Relaxed surfaces of B5HfScMgGa (P-3m1)

Miller indices refer to the conventional cell with roughly a = 3.1 Å, c = 23.9 Å. A slab's termination, or an adsorbate's site, needn't be the most stable one. Unless it was free, the lattice is the bulk crystal's, which may come from another functional.

A (0001) slab (10 B, 2 Ga, 2 Hf, 2 Mg and 2 Sc atoms), relaxed in r2SCAN with the first 12 atoms held:
18
Lattice="3.1395 0 0 -1.5697 2.7189 0 0 0 36.5274" pbc="T T F"
Mg 0 0 11.775
B 1.57 0.906 13.44
B 0 1.813 13.43
Sc 0 0 15.157
B 1.57 0.906 16.924
B 0 1.813 16.928
Hf 0 0 18.677
B 1.57 0.906 20.4
B 0 1.813 20.403
Hf 0 0 22.126
B 1.57 0.906 23.874
B 0 1.813 23.878
Ga 0 1.813 7.332
Ga 1.57 0.906 9.468
Sc 0 0 25.666
B 1.57 0.906 27.363
B 0 1.813 27.363
Mg 0 0 29.03

A (10-10) slab (40 B, 8 Ga, 8 Hf, 8 Mg and 8 Sc atoms), relaxed in r2SCAN:
72
Lattice="3.1395 0 0 0 23.8078 0 0 0 25.8755" pbc="T T F"
Mg 0 8.644 7.533
Sc 0 18.626 7.483
Hf 0 22.089 7.609
B 1.57 17.198 8.428
B 1.57 20.392 8.474
B 1.57 23.613 8.461
B 1.57 7.317 8.645
Ga 1.57 11.039 8.598
B 1.57 3.477 8.715
B 0 3.47 9.194
B 0 17.018 9.226
B 0 20.377 9.343
B 0 23.745 9.271
B 0 7.158 9.357
Ga 0 13.042 9.382
Mg 1.57 15.314 9.944
Hf 1.57 1.638 10.174
Sc 1.57 5.381 10.178
Sc 1.57 18.656 10.277
Hf 1.57 22.054 10.301
Mg 1.57 8.765 10.44
B 0 3.503 11.065
Ga 0 10.945 11.149
B 0 16.871 11.067
B 0 23.774 11.128
B 0 7.002 11.218
B 0 20.332 11.194
B 1.57 3.485 11.957
Ga 1.57 12.951 12.006
B 1.57 16.841 11.963
B 1.57 23.8 12.024
B 1.57 7.002 12.099
B 1.57 20.332 12.101
Mg 0 15.177 12.79
Hf 0 1.729 12.871
Sc 0 5.238 12.922
Sc 0 18.57 12.953
Hf 0 22.079 13.005
Mg 0 8.631 13.086
B 1.57 3.476 13.775
B 1.57 16.806 13.777
B 1.57 0.008 13.852
B 1.57 6.967 13.912
Ga 1.57 10.857 13.87
B 1.57 20.323 13.918
B 0 0.034 14.748
B 0 3.476 14.681
Ga 0 12.863 14.727
B 0 16.805 14.657
B 0 6.936 14.808
B 0 20.305 14.81
Mg 1.57 15.042 15.436
Hf 1.57 1.753 15.574
Sc 1.57 5.152 15.598
Sc 1.57 18.426 15.698
Hf 1.57 22.169 15.701
Mg 1.57 8.494 15.931
B 0 3.431 16.533
Ga 0 10.766 16.493
B 0 16.65 16.519
B 0 0.062 16.604
B 0 6.79 16.65
B 0 20.338 16.681
B 1.57 16.49 17.231
B 1.57 20.331 17.16
Ga 1.57 12.769 17.278
B 1.57 0.194 17.415
B 1.57 3.416 17.402
B 1.57 6.61 17.448
Hf 0 1.719 18.267
Mg 0 15.164 18.343
Sc 0 5.182 18.392
